Relaxed point defects in TbNi2Si2 (I4/mmm)

Each is one defect in a periodic cell, named by the atoms that it adds and removes. Nearby atoms may have rearranged, and its site needn't be the most stable one. Unless it was free, the lattice is the bulk crystal's, which may come from another functional.

One interstitial H atom (HNi4Si4Tb2), relaxed in r2SCAN with the lattice free:
11
Lattice="-0.0058 -0.0149 -9.4843 -2.0106 1.9756 -14.2246 3.9646 3.9566 0.0087" pbc="T T T"
Si -0.035 3.898 -22.426
Ni -0.024 1.995 -16.558
Ni 1.96 3.937 -16.551
Tb -1.986 1.97 -14.197
Ni -0.018 1.98 -11.764
Ni 1.954 3.973 -11.796
H 1.965 4.209 -8.596
Si -0.008 0.015 -5.922
Tb 1.948 1.989 -4.715
Si -0.013 0.062 -3.462
Si 1.98 1.996 -1.16
